Relaxed structures: Fm-3m SrS(100) on Pm-3m BaSnO3(110)

4 cells of SrS(100) on 3 of BaSnO3(110), with [011] along [001]; the film is strained by +2.7% and −3.2% in the plane and +0.3% along its normal. The learned potential PET-MAD placed the film on the substrate, for up to three pairs of terminations. DFT then relaxed up to 6 Å on each side of the interface, with the rest of the substrate held and the rest of the film rigid, and the same atoms of each slab alone.

The interface (21 Ba, 63 O, 24 S, 21 Sn and 24 Sr atoms), relaxed in r2SCAN+rVV10:
153
Lattice="4.1233 0 0 0 17.4936 0 0 0 50.4" pbc="T T F"
O 2.063 4.47 6.5
O 2.063 10.302 6.5
O 2.063 16.133 6.5
Ba 0.001 5.684 7.509
Ba 0.001 11.515 7.509
Ba 0.001 17.346 7.509
O 0.001 2.621 7.652
Sn 2.063 2.974 7.75
O 0.001 8.452 7.652
Sn 2.063 8.805 7.75
O 0.001 14.284 7.652
Sn 2.063 14.636 7.75
O 2.062 1.304 8.948
O 2.062 7.136 8.948
O 2.062 12.967 8.948
O 2.058 4.23 9.321
O 2.058 10.061 9.321
O 2.058 15.892 9.321
O 4.123 0.017 10.58
Ba 4.121 2.889 10.63
Sn 2.061 5.826 10.584
O 4.123 5.848 10.58
Ba 4.121 8.72 10.63
Sn 2.061 11.657 10.584
O 4.123 11.679 10.58
Ba 4.121 14.551 10.63
Sn 2.061 17.488 10.584
O 2.062 1.458 12.053
O 2.062 4.373 12.053
O 2.062 7.289 12.053
O 2.062 10.205 12.053
O 2.062 13.12 12.053
O 2.062 16.036 12.053
Ba 0 0 13.51
O 0 2.916 13.51
Sn 2.062 2.916 13.51
Ba 0 5.831 13.51
O 0 8.747 13.51
Sn 2.062 8.747 13.51
Ba 0 11.662 13.51
O 0 14.578 13.51
Sn 2.062 14.578 13.51
O 2.062 1.458 14.968
O 2.062 4.373 14.968
O 2.062 7.289 14.968
O 2.062 10.205 14.968
O 2.062 13.12 14.968
O 2.062 16.036 14.968
O 0 0 16.426
Sn 2.062 0 16.426
Ba 0 2.916 16.426
O 0 5.831 16.426
Sn 2.062 5.831 16.426
Ba 0 8.747 16.426
O 0 11.662 16.426
Sn 2.062 11.662 16.426
Ba 0 14.578 16.426
O 2.062 1.458 17.884
O 2.062 4.373 17.884
O 2.062 7.289 17.884
O 2.062 10.205 17.884
O 2.062 13.12 17.884
O 2.062 16.036 17.884
Ba 0 0 19.342
O 0 2.916 19.342
Sn 2.062 2.916 19.342
Ba 0 5.831 19.342
O 0 8.747 19.342
Sn 2.062 8.747 19.342
Ba 0 11.662 19.342
O 0 14.578 19.342
Sn 2.062 14.578 19.342
O 2.062 1.458 20.799
O 2.062 4.373 20.799
O 2.062 7.289 20.799
O 2.062 10.205 20.799
O 2.062 13.12 20.799
O 2.062 16.036 20.799
O 0 0.027 22.215
Ba 0 2.907 22.183
Ba 0 14.571 22.211
O 0 5.867 22.256
Sn 2.062 5.854 22.299
Ba 0 8.72 22.259
O 0 11.674 22.267
Sn 2.062 11.654 22.262
Sn 2.062 17.478 22.252
O 2.062 15.913 23.528
O 2.062 4.295 23.582
O 2.062 10.074 23.552
O 2.063 1.25 23.874
O 2.063 12.968 23.88
O 2.063 7.144 23.988
O 0.001 2.708 25.01
Sn 2.063 2.895 24.999
O 0.001 14.416 25.024
Sn 2.062 14.633 25.056
O 0.001 8.527 25.226
Sn 2.063 8.866 25.155
Ba 0.002 11.649 25.311
Ba 0.002 17.395 25.407
Ba 0.002 5.6 25.512
O 2.064 10.426 26.368
O 2.063 16.065 26.372
O 2.064 4.13 26.486
S 0.006 0.694 28.588
S 0.006 13.521 28.556
Sr 2.068 3.003 28.706
Sr 2.068 15.834 28.728
Sr 2.067 11.304 28.771
S 0.006 5.174 28.881
S 0.006 9.233 28.983
Sr 2.068 7.222 29.117
Sr 0.007 0.615 31.716
Sr 0.007 13.691 31.739
S 2.069 2.793 31.778
S 2.069 11.541 31.822
S 2.069 15.898 31.754
Sr 0.007 4.962 31.863
S 2.068 7.158 31.948
Sr 0.007 9.373 31.899
S 0.007 0.601 34.834
Sr 2.069 2.787 34.834
S 0.007 4.974 34.834
Sr 2.069 7.161 34.834
S 0.007 9.347 34.834
Sr 2.069 11.534 34.834
S 0.007 13.721 34.834
Sr 2.069 15.908 34.834
Sr 0.007 0.601 37.854
S 2.069 2.787 37.854
Sr 0.007 4.974 37.854
S 2.069 7.161 37.854
Sr 0.007 9.347 37.854
S 2.069 11.534 37.854
Sr 0.007 13.721 37.854
S 2.069 15.908 37.854
S 0.011 0.605 40.86
Sr 2.074 2.791 40.876
S 0.011 4.979 40.86
Sr 2.074 7.165 40.876
S 0.011 9.352 40.86
Sr 2.074 11.538 40.876
S 0.011 13.726 40.86
Sr 2.074 15.912 40.876
Sr 0.013 0.603 43.817
Sr 0.013 4.976 43.817
Sr 0.013 9.35 43.817
Sr 0.013 13.723 43.817
S 2.074 2.791 43.864
S 2.074 7.164 43.864
S 2.074 11.537 43.864
S 2.074 15.911 43.864

The strained slab of Fm-3m SrS(100) alone (24 S and 24 Sr atoms), relaxed in r2SCAN+rVV10:
48
Lattice="4.1233 0 0 0 17.4936 0 0 0 28.8" pbc="T T F"
S 0.011 0.613 6.878
Sr 2.073 2.798 6.926
S 0.011 4.987 6.878
Sr 2.073 7.172 6.927
S 0.011 9.359 6.879
Sr 2.074 11.544 6.926
S 0.011 13.732 6.879
Sr 2.074 15.919 6.927
Sr 0.009 0.612 9.868
S 2.069 2.799 9.886
Sr 0.009 4.985 9.868
S 2.069 7.173 9.886
Sr 0.008 9.358 9.869
S 2.069 11.547 9.886
Sr 0.009 13.731 9.869
S 2.07 15.919 9.886
S 0.007 0.61 12.892
Sr 2.069 2.797 12.892
S 0.007 4.983 12.892
Sr 2.069 7.17 12.892
S 0.007 9.357 12.892
Sr 2.069 11.543 12.892
S 0.007 13.73 12.892
Sr 2.069 15.917 12.892
Sr 0.007 0.61 15.913
S 2.069 2.797 15.913
Sr 0.007 4.983 15.913
S 2.069 7.17 15.913
Sr 0.007 9.357 15.913
S 2.069 11.543 15.913
Sr 0.007 13.73 15.913
S 2.069 15.917 15.913
S 0.011 0.615 18.918
Sr 2.074 2.801 18.934
S 0.011 4.988 18.918
Sr 2.074 7.174 18.934
S 0.011 9.361 18.918
Sr 2.074 11.547 18.934
S 0.011 13.735 18.918
Sr 2.074 15.921 18.934
Sr 0.013 0.612 21.876
S 2.074 2.8 21.922
Sr 0.013 4.986 21.876
S 2.074 7.173 21.922
Sr 0.013 9.359 21.876
S 2.074 11.547 21.922
Sr 0.013 13.732 21.876
S 2.074 15.92 21.922
